Relaxed crystal structures

Ti2WC3 (P-3m1), relaxed in r2SCAN:
{"group": "P-3m1", "cell": {"a": 3.061, "c": 7.523}, "sites": [["W", "1a", 0, 0, 0], ["Ti", "2d", "1/3", "2/3", 0.3337], ["C", "1b", 0, 0, 0.5], ["C", "2d", "1/3", "2/3", 0.8328]]}

Ti6C5Sb (P-3m1), relaxed in r2SCAN:
{"group": "P-3m1", "cell": {"a": 3.118, "c": 16.734}, "sites": [["C", "1a", 0, 0, 0], ["Ti", "2d", "1/3", "2/3", 0.0728], ["C", "2d", "2/3", "1/3", 0.1484], ["Ti", "2c", 0, 0, 0.2178], ["C", "2d", "1/3", "2/3", 0.2995], ["Ti", "2d", "2/3", "1/3", 0.3603], ["Sb", "1b", 0, 0, 0.5]]}

Ti10C9Sb2 (P-3m1), relaxed in r2SCAN:
{"group": "P-3m1", "cell": {"a": 3.094, "c": 30.969}, "sites": [["C", "1a", 0, 0, 0], ["Ti", "2d", "1/3", "2/3", 0.0401], ["C", "2d", "2/3", "1/3", 0.08], ["Ti", "2c", 0, 0, 0.1202], ["C", "2d", "1/3", "2/3", 0.1602], ["Ti", "2d", "2/3", "1/3", 0.1999], ["C", "2c", 0, 0, 0.2407], ["Ti", "2d", "1/3", "2/3", 0.2788], ["C", "2d", "2/3", "1/3", 0.3224], ["Ti", "2c", 0, 0, 0.3568], ["Sb", "2d", "1/3", "2/3", 0.4325]]}

Ti10Sn2C9 (P-3m1), relaxed in r2SCAN:
{"group": "P-3m1", "cell": {"a": 3.099, "c": 29.44}, "sites": [["C", "1a", 0, 0, 0], ["Ti", "2d", "1/3", "2/3", 0.0421], ["C", "2d", "2/3", "1/3", 0.084], ["Ti", "2c", 0, 0, 0.1261], ["C", "2d", "1/3", "2/3", 0.1682], ["Ti", "2d", "2/3", "1/3", 0.2097], ["C", "2c", 0, 0, 0.2528], ["Ti", "2d", "1/3", "2/3", 0.2926], ["C", "2d", "2/3", "1/3", 0.3386], ["Ti", "2c", 0, 0, 0.3746], ["Sn", "2d", "1/3", "2/3", 0.4536]]}

Ti10Sn2C9 (P-3m1), relaxed in r2SCAN:
{"group": "P-3m1", "cell": {"a": 3.09, "c": 29.896}, "sites": [["C", "1a", 0, 0, 0], ["Ti", "2d", "1/3", "2/3", 0.0415], ["C", "2d", "2/3", "1/3", 0.0829], ["Ti", "2c", 0, 0, 0.1244], ["C", "2d", "1/3", "2/3", 0.1659], ["Ti", "2d", "2/3", "1/3", 0.2069], ["C", "2c", 0, 0, 0.2492], ["Ti", "2d", "1/3", "2/3", 0.2886], ["C", "2d", "2/3", "1/3", 0.3339], ["Ti", "2c", 0, 0, 0.3695], ["Sn", "2d", "1/3", "2/3", 0.4496]]}

Ti10Sn2C9 (R-3m), relaxed in r2SCAN:
{"group": "R-3m", "cell": {"a": 3.092, "c": 89.302}, "sites": [["C", "3a", 0, 0, 0], ["Ti", "6c", 0, 0, 0.3473], ["C", "6c", 0, 0, 0.6944], ["Ti", "6c", 0, 0, 0.0417], ["C", "6c", 0, 0, 0.3889], ["Ti", "6c", 0, 0, 0.736], ["C", "6c", 0, 0, 0.0835], ["Ti", "6c", 0, 0, 0.43], ["C", "6c", 0, 0, 0.7785], ["Ti", "6c", 0, 0, 0.1237], ["Sn", "6c", 0, 0, 0.4832]]}

Ti10C9Sb2 (R-3m), relaxed in r2SCAN:
{"group": "R-3m", "cell": {"a": 3.094, "c": 93.518}, "sites": [["C", "3a", 0, 0, 0], ["Ti", "6c", 0, 0, 0.3466], ["C", "6c", 0, 0, 0.6932], ["Ti", "6c", 0, 0, 0.0398], ["C", "6c", 0, 0, 0.3864], ["Ti", "6c", 0, 0, 0.7329], ["C", "6c", 0, 0, 0.0797], ["Ti", "6c", 0, 0, 0.4257], ["C", "6c", 0, 0, 0.7734], ["Ti", "6c", 0, 0, 0.1182], ["Sb", "6c", 0, 0, 0.4766]]}

Ti7C6Te (P63/mmc), relaxed in PBEsol:
{"group": "P6_3/mmc", "cell": {"a": 3.114, "c": 37.217}, "sites": [["Ti", "2a", 0, 0, 0], ["C", "4f", "1/3", "2/3", 0.0327], ["Ti", "4f", "2/3", "1/3", 0.0649], ["C", "4e", 0, 0, 0.0983], ["Ti", "4f", "1/3", "2/3", 0.1295], ["C", "4f", "2/3", "1/3", 0.1647], ["Ti", "4e", 0, 0, 0.1929], ["Te", "2c", "1/3", "2/3", 0.25]]}

Ti10C9Bi (P3m1), relaxed in r2SCAN:
{"group": "P3m1", "cell": {"a": 3.101, "c": 26.916}, "sites": [["C", "1a", 0, 0, 0], ["Ti", "1b", "1/3", "2/3", 0.0462], ["C", "1c", "2/3", "1/3", 0.0921], ["Ti", "1a", 0, 0, 0.1384], ["C", "1b", "1/3", "2/3", 0.1843], ["Ti", "1c", "2/3", "1/3", 0.2301], ["C", "1a", 0, 0, 0.2768], ["Ti", "1b", "1/3", "2/3", 0.3208], ["C", "1c", "2/3", "1/3", 0.3708], ["Ti", "1a", 0, 0, 0.4099], ["Bi", "1b", "1/3", "2/3", 0.4983], ["Ti", "1a", 0, 0, 0.5898], ["C", "1b", "1/3", "2/3", 0.6292], ["Ti", "1c", "2/3", "1/3", 0.6792], ["C", "1a", 0, 0, 0.7232], ["Ti", "1b", "1/3", "2/3", 0.7699], ["C", "1c", "2/3", "1/3", 0.8158], ["Ti", "1a", 0, 0, 0.8617], ["C", "1b", "1/3", "2/3", 0.9079], ["Ti", "1c", "2/3", "1/3", 0.9538]]}

Ti14C13Bi (R3m), relaxed in PBEsol:
{"group": "R3m", "cell": {"a": 3.066, "c": 109.756}, "sites": [["C", "3a", 0, 0, 0], ["Ti", "3a", 0, 0, 0.3446], ["C", "3a", 0, 0, 0.6891], ["Ti", "3a", 0, 0, 0.0337], ["C", "3a", 0, 0, 0.3782], ["Ti", "3a", 0, 0, 0.7228], ["C", "3a", 0, 0, 0.0673], ["Ti", "3a", 0, 0, 0.4119], ["C", "3a", 0, 0, 0.7564], ["Ti", "3a", 0, 0, 0.1009], ["C", "3a", 0, 0, 0.4456], ["Ti", "3a", 0, 0, 0.7897], ["C", "3a", 0, 0, 0.1351], ["Ti", "3a", 0, 0, 0.4781], ["Bi", "3a", 0, 0, 0.833], ["Ti", "3a", 0, 0, 0.5219], ["C", "3a", 0, 0, 0.8649], ["Ti", "3a", 0, 0, 0.2103], ["C", "3a", 0, 0, 0.5544], ["Ti", "3a", 0, 0, 0.8991], ["C", "3a", 0, 0, 0.2436], ["Ti", "3a", 0, 0, 0.5881], ["C", "3a", 0, 0, 0.9327], ["Ti", "3a", 0, 0, 0.2772], ["C", "3a", 0, 0, 0.6218], ["Ti", "3a", 0, 0, 0.9663], ["C", "3a", 0, 0, 0.3109], ["Ti", "3a", 0, 0, 0.6554]]}

Ti13C12Bi (P3m1), relaxed in PBEsol:
{"group": "P3m1", "cell": {"a": 3.068, "c": 34.109}, "sites": [["Ti", "1a", 0, 0, 0], ["C", "1b", "1/3", "2/3", 0.0361], ["Ti", "1c", "2/3", "1/3", 0.0723], ["C", "1a", 0, 0, 0.1082], ["Ti", "1b", "1/3", "2/3", 0.1446], ["C", "1c", "2/3", "1/3", 0.1804], ["Ti", "1a", 0, 0, 0.2167], ["C", "1b", "1/3", "2/3", 0.2525], ["Ti", "1c", "2/3", "1/3", 0.2885], ["C", "1a", 0, 0, 0.3249], ["Ti", "1b", "1/3", "2/3", 0.3597], ["C", "1c", "2/3", "1/3", 0.3984], ["Ti", "1a", 0, 0, 0.4295], ["Bi", "1b", "1/3", "2/3", 0.499], ["Ti", "1a", 0, 0, 0.5703], ["C", "1b", "1/3", "2/3", 0.6016], ["Ti", "1c", "2/3", "1/3", 0.6403], ["C", "1a", 0, 0, 0.6751], ["Ti", "1b", "1/3", "2/3", 0.7115], ["C", "1c", "2/3", "1/3", 0.7475], ["Ti", "1a", 0, 0, 0.7833], ["C", "1b", "1/3", "2/3", 0.8196], ["Ti", "1c", "2/3", "1/3", 0.8554], ["C", "1a", 0, 0, 0.8918], ["Ti", "1b", "1/3", "2/3", 0.9277], ["C", "1c", "2/3", "1/3", 0.9639]]}

Ti9C8As2 (P-3m1), relaxed in PBEsol:
{"group": "P-3m1", "cell": {"a": 3.038, "c": 27.584}, "sites": [["Ti", "1a", 0, 0, 0], ["C", "2d", "1/3", "2/3", 0.0448], ["Ti", "2d", "2/3", "1/3", 0.0896], ["C", "2c", 0, 0, 0.1344], ["Ti", "2d", "1/3", "2/3", 0.179], ["C", "2d", "2/3", "1/3", 0.2243], ["Ti", "2c", 0, 0, 0.2676], ["C", "2d", "1/3", "2/3", 0.3153], ["Ti", "2d", "2/3", "1/3", 0.3552], ["As", "2c", 0, 0, 0.4307]]}

Ti13C12Bi (P3m1), relaxed in r2SCAN:
{"group": "P3m1", "cell": {"a": 3.091, "c": 34.433}, "sites": [["Ti", "1a", 0, 0, 0], ["C", "1b", "1/3", "2/3", 0.0361], ["Ti", "1c", "2/3", "1/3", 0.0724], ["C", "1a", 0, 0, 0.1082], ["Ti", "1b", "1/3", "2/3", 0.1447], ["C", "1c", "2/3", "1/3", 0.1804], ["Ti", "1a", 0, 0, 0.2168], ["C", "1b", "1/3", "2/3", 0.2526], ["Ti", "1c", "2/3", "1/3", 0.2885], ["C", "1a", 0, 0, 0.3251], ["Ti", "1b", "1/3", "2/3", 0.3596], ["C", "1c", "2/3", "1/3", 0.3987], ["Ti", "1a", 0, 0, 0.4293], ["Bi", "1b", "1/3", "2/3", 0.4987], ["Ti", "1a", 0, 0, 0.5704], ["C", "1b", "1/3", "2/3", 0.6013], ["Ti", "1c", "2/3", "1/3", 0.6404], ["C", "1a", 0, 0, 0.6749], ["Ti", "1b", "1/3", "2/3", 0.7115], ["C", "1c", "2/3", "1/3", 0.7474], ["Ti", "1a", 0, 0, 0.7832], ["C", "1b", "1/3", "2/3", 0.8196], ["Ti", "1c", "2/3", "1/3", 0.8553], ["C", "1a", 0, 0, 0.8918], ["Ti", "1b", "1/3", "2/3", 0.9276], ["C", "1c", "2/3", "1/3", 0.9639]]}

Ti6C5Sb (R3m), relaxed in r2SCAN:
{"group": "R3m", "cell": {"a": 3.108, "c": 50.15}, "sites": [["C", "3a", 0, 0, 0], ["Ti", "3a", 0, 0, 0.691], ["C", "3a", 0, 0, 0.3829], ["Ti", "3a", 0, 0, 0.0731], ["C", "3a", 0, 0, 0.7664], ["Ti", "3a", 0, 0, 0.4544], ["Sb", "3a", 0, 0, 0.1658], ["Ti", "3a", 0, 0, 0.5455], ["C", "3a", 0, 0, 0.2336], ["Ti", "3a", 0, 0, 0.9269], ["C", "3a", 0, 0, 0.6171], ["Ti", "3a", 0, 0, 0.3089]]}
